Relaxed surfaces of PdBi (P63/mmc)

Miller indices refer to the conventional cell with roughly a = 4.3 Å, c = 5.7 Å. A slab's termination, or an adsorbate's site, needn't be the most stable one. Unless it was free, the lattice is the bulk crystal's, which may come from another functional.

A (11-22) slab with CO2H added as an adsorbate (Bi10CHO2Pd10), relaxed in r2SCAN with the first 11 atoms held:
24
Lattice="7.1568 0 0 0 7.3863 0 0 0 23.0219" pbc="T T F"
Bi 1.478 4.818 6.763
Bi 4.496 6.224 6.843
Pd 5.704 3.854 7.623
Pd 2.251 0.112 7.775
Pd 6.898 6.293 8.154
Bi 7.014 1.539 8.421
Bi 3.423 2.606 8.499
Pd 1.037 3.839 9.432
Pd 4.596 0.176 9.514
Bi 5.77 4.918 10.261
Bi 2.191 6.312 10.261
Pd 6.912 0.221 11.045
Pd 3.366 3.85 11.1
Bi 0.923 2.637 11.992
Bi 4.438 1.52 12.116
Pd 4.626 6.265 12.342
Pd 2.064 0.055 12.748
Pd 5.702 3.791 13.168
Bi 2.841 4.824 13.752
Bi 6.937 6.273 13.771
C 6.252 2.89 14.887
O 7.101 2.049 15.075
O 5.49 3.346 15.921
H 5.787 2.858 16.71

A (11-22) slab with CO2H added as an adsorbate (Bi10CHO2Pd10), relaxed in r2SCAN with the first 11 atoms held:
24
Lattice="7.1568 0 0 0 7.3863 0 0 0 23.0219" pbc="T T F"
Bi 1.478 4.818 6.763
Bi 4.496 6.224 6.843
Pd 5.704 3.854 7.623
Pd 2.251 0.112 7.775
Pd 6.898 6.293 8.154
Bi 7.014 1.539 8.421
Bi 3.423 2.606 8.499
Pd 1.037 3.839 9.432
Pd 4.596 0.176 9.514
Bi 5.77 4.918 10.261
Bi 2.191 6.312 10.261
Pd 6.931 0.232 11.035
Pd 3.342 3.818 11.078
Bi 4.519 1.521 12.024
Bi 0.922 2.633 11.997
Pd 4.533 6.256 12.302
Pd 2.048 0.092 12.794
Pd 5.766 3.846 12.863
Bi 6.92 6.201 13.697
Bi 2.843 5.002 13.983
O 2.509 1.068 14.791
C 3.007 0.392 15.714
O 3.248 6.537 15.742
H 3.277 0.935 16.637

A (11-22) slab with CO2H added as an adsorbate (Bi10CHO2Pd10), relaxed in r2SCAN with the first 11 atoms held:
24
Lattice="7.1568 0 0 0 7.3863 0 0 0 23.0219" pbc="T T F"
Bi 1.478 4.818 6.763
Bi 4.496 6.224 6.843
Pd 5.704 3.854 7.623
Pd 2.251 0.112 7.775
Pd 6.898 6.293 8.154
Bi 7.014 1.539 8.421
Bi 3.423 2.606 8.499
Pd 1.037 3.839 9.432
Pd 4.596 0.176 9.514
Bi 5.77 4.918 10.261
Bi 2.191 6.312 10.261
Pd 6.882 0.244 11.042
Pd 3.36 3.843 11.152
Bi 0.933 2.667 11.983
Pd 4.545 6.315 12.294
Bi 4.468 1.578 12.36
Pd 2.066 0.181 12.707
Pd 5.801 3.92 12.928
Bi 6.958 6.354 13.665
Bi 2.738 4.941 13.753
O 4.67 1.472 14.796
O 5.876 3.361 15.088
C 5.299 2.324 15.48
H 5.341 2.12 16.564
